Relaxed structures: AsOF

The amount of P in AsOF was varied, by putting it in place of one O atom in cells of 24 and 12 atoms. In each cell the atoms and the lattice relaxed.

AsOF (P21/c), relaxed in BEEF-vdW (VASP):
{"group": "P2_1/c", "cell": {"a": 5.423, "b": 4.678, "c": 9.61, "beta": 112.85}, "sites": [["As", "4e", 0.223, 0.7224, 0.8083], ["F", "4e", 0.254, 0.7229, 0.0041], ["O", "4e", 0.1219, 0.147, 0.2698]]}

P substituting for O in AsOF (P21/c), 12.5% P, spin-polarized, relaxed in r2SCAN+D3(BJ) (our DFT code) (doubtful):
24
Lattice="5.1407 4.6559 0.0994 5.1856 -4.707 0.0775 -1.7093 -0.0041 -8.6145" pbc="T T T"
F 4.898 -1.198 -8.442
F 2.664 -3.673 -8.332
As 1.51 1.394 -7.014
O 1.962 -1.586 -6.839
As 6.742 1.312 -6.838
O 3.085 0.706 -6.522
O 7.15 -1.687 -6.402
As 3.431 -0.953 -6.022
As 3.616 3.324 -5.813
P 8.231 0.78 -5.098
F 2.695 -0.789 -4.414
F 5.387 0.781 -4.29
F 0.663 1.285 -4.216
F 3.257 2.714 -4.176
As 4.983 0.927 -2.563
As 5.137 -3.576 -2.521
O 0.306 -0.596 -2.4
O 5.5 -0.726 -2.16
O 6.546 1.674 -2.098
As 1.814 -1.309 -1.766
O 6.629 -3.018 -1.704
As 7.079 -1.315 -1.535
F 3.735 1.608 -0.082
F 6.384 3.257 0

P substituting for O in AsOF (P21/c), 12.5% P, spin-polarized, relaxed in rVV10 (our DFT code):
24
Lattice="5.171 4.7759 0.0817 5.1097 -4.7131 0.1718 -1.767 0.0791 -8.5103" pbc="T T T"
F 4.579 3.551 -8.364
F 4.753 -1.063 -8.199
As 1.413 1.501 -6.926
As 6.587 1.519 -6.722
O 1.749 -1.462 -6.523
O 7.008 -1.535 -6.27
O 3.004 0.827 -6.336
As 3.37 -0.88 -5.867
As 3.614 3.399 -5.778
P 3.115 -3.815 -5.219
F 5.454 0.92 -4.308
F 0.713 1.237 -4.303
F 2.864 -0.705 -4.105
F 3.203 2.955 -4.028
As 5.051 -3.548 -2.464
As 4.956 1.032 -2.531
O 0.245 -0.602 -2.36
O 5.438 -0.672 -2.131
O 6.555 1.755 -1.967
O 1.477 1.708 -1.799
As 1.787 -1.293 -1.663
As 7.044 -1.264 -1.448
F 3.774 1.55 -0.153
F 4.131 -3.473 0.13

P substituting for O in AsOF (P21/c), 12.5% P, spin-polarized, relaxed in BEEF-vdW (VASP):
24
Lattice="5.6008 4.7403 0.0057 5.7397 -4.8942 0.1242 -1.8335 0.1421 -8.8338" pbc="T T T"
F 5.411 -1.109 -8.7
F 2.923 -3.677 -8.515
As 1.734 1.481 -7.242
As 7.466 1.357 -7.041
O 2.177 -1.584 -6.915
O 3.352 0.779 -6.776
O 7.915 -1.754 -6.558
As 3.726 -0.893 -6.223
As 3.877 3.503 -6.069
P 9.035 0.816 -5.334
F 3.121 -0.682 -4.518
F 6.036 0.842 -4.424
F 0.642 1.194 -4.388
F 3.608 2.925 -4.351
As 5.587 0.943 -2.657
As 5.747 -3.783 -2.56
O 0.415 -0.626 -2.404
O 6.077 -0.755 -2.253
O 7.172 1.696 -2.121
O 7.267 -3.114 -1.805
As 1.982 -1.316 -1.78
As 7.69 -1.37 -1.627
F 4.044 1.565 -0.15
F 7.082 3.421 -0.033

P substituting for O in AsOF (P21/c), 12.5% P, spin-polarized, relaxed in HSE06+D3(BJ) (VASP):
24
Lattice="5.1114 4.6821 0.0787 5.1108 -4.6861 0.182 -1.7619 0.1026 -8.5864" pbc="T T T"
F 4.71 -0.997 -8.369
F 2.427 -3.454 -8.323
As 1.397 1.442 -6.95
As 6.574 1.422 -6.749
O 1.798 -1.505 -6.62
O 2.945 0.77 -6.382
O 6.993 -1.605 -6.304
As 3.341 -0.893 -5.942
As 3.551 3.354 -5.86
P 8.206 0.881 -5.169
F 2.781 -0.752 -4.258
F 5.397 0.909 -4.251
F 0.684 1.233 -4.249
F 3.192 2.889 -4.169
As 5.053 -3.524 -2.452
As 4.931 1.024 -2.532
O 0.295 -0.551 -2.355
O 5.432 -0.634 -2.146
O 6.484 1.752 -2.011
As 1.795 -1.253 -1.697
O 6.528 -2.93 -1.644
As 6.985 -1.23 -1.48
F 3.71 1.457 -0.049
F 6.315 3.381 0.052

P substituting for O in AsOF (P21/c), 25% P, relaxed in r2SCAN+D3(BJ) (our DFT code):
12
Lattice="0.4118 -4.5166 0.1738 -5.2789 0.4685 -0.248 -2.0085 0.4773 -8.9902" pbc="T T T"
F -3.57 -2.324 -8.937
As -3.706 -2.82 -7.241
P -1.281 -2.957 -6.757
O -3.675 -1.109 -6.582
As -1.984 -0.731 -6.195
F -4.263 -3.29 -4.526
F -2.108 -0.67 -4.44
As -4.977 -3.216 -2.904
O -4.888 -0.334 -2.609
O -3.537 -2.481 -2.144
As -3.312 -0.75 -1.847
F -3.953 -0.743 -0.204

P substituting for O in AsOF (P21/c), 25% P, relaxed in rVV10 (our DFT code):
12
Lattice="0.4152 -4.6043 0.2361 -5.3742 0.4745 -0.2975 -2.1233 0.6059 -8.881" pbc="T T T"
F -6.218 -0.139 -8.977
As -3.638 -2.8 -7.199
P -6.621 -2.397 -6.833
O -3.679 -0.996 -6.654
As -2.01 -0.599 -6.049
F -4.508 -3.399 -4.538
F -2.343 -0.533 -4.258
As -5.203 -3.242 -2.843
O -5.143 -0.306 -2.544
O -3.694 -2.492 -2.127
As -3.498 -0.718 -1.822
F -1.311 -3.049 -0.107

P substituting for O in AsOF (P21/c), 25% P, relaxed in BEEF-vdW (VASP):
12
Lattice="0.2419 -4.6174 0.1692 -5.7655 0.2402 -0.1338 -1.9779 0.3999 -9.1471" pbc="T T T"
As -3.822 -2.927 -7.472
P -1.504 -3.156 -6.789
O -3.882 -1.21 -6.717
As -2.178 -0.852 -6.221
F -4.894 -3.556 -4.523
F -2.331 -0.783 -4.424
As -5.535 -3.516 -2.822
O -5.31 -0.59 -2.558
O -4.016 -2.827 -2.077
As -3.71 -1.07 -1.794
F -4.315 -1.011 -0.087
F -1.532 -2.765 -0.039

P substituting for O in AsOF (P21/c), 25% P, relaxed in HSE06+D3(BJ) (VASP):
12
Lattice="0.3895 -4.4816 0.1835 -5.3003 0.4364 -0.2765 -2.0645 0.48 -8.9344" pbc="T T T"
As -3.669 -2.823 -7.226
P -1.314 -2.914 -6.674
O -3.713 -1.106 -6.581
As -2.043 -0.71 -6.143
F -4.387 -3.266 -4.519
F -2.19 -0.646 -4.391
As -5.073 -3.211 -2.881
O -4.948 -0.368 -2.622
O -3.617 -2.5 -2.133
As -3.376 -0.769 -1.854
F -4.017 -0.743 -0.208
F -1.439 -2.816 0.003
